Relaxed crystal structures

Ti3SnO8 (P2), relaxed in HSE06:
{"group": "P2", "cell": {"a": 4.588, "b": 5.568, "c": 4.953, "beta": 90.5}, "sites": [["Ti", "1a", 0, 0, 0], ["Ti", "1b", 0, 0.6585, 0.5], ["Ti", "1c", 0.5, 0.5129, 0], ["Sn", "1d", 0.5, 0.158, 0.5], ["O", "2e", 0.2173, 0.9306, 0.677], ["O", "2e", 0.2321, 0.7054, 0.1746], ["O", "2e", 0.2658, 0.209, 0.1545], ["O", "2e", 0.2699, 0.4469, 0.6737]]}

Ti3SnO8 (P2/m), relaxed in HSE06:
{"group": "P2/m", "cell": {"a": 9.261, "b": 3.004, "c": 4.624, "beta": 89.91}, "sites": [["Sn", "1a", 0, 0, 0], ["Ti", "1d", 0.5, 0, 0], ["Ti", "2n", 0.2569, 0.5, 0.5002], ["O", "2m", 0.1611, 0, 0.3131], ["O", "2m", 0.6486, 0, 0.305], ["O", "2n", 0.4047, 0.5, 0.1929], ["O", "2n", 0.8962, 0.5, 0.2052]]}
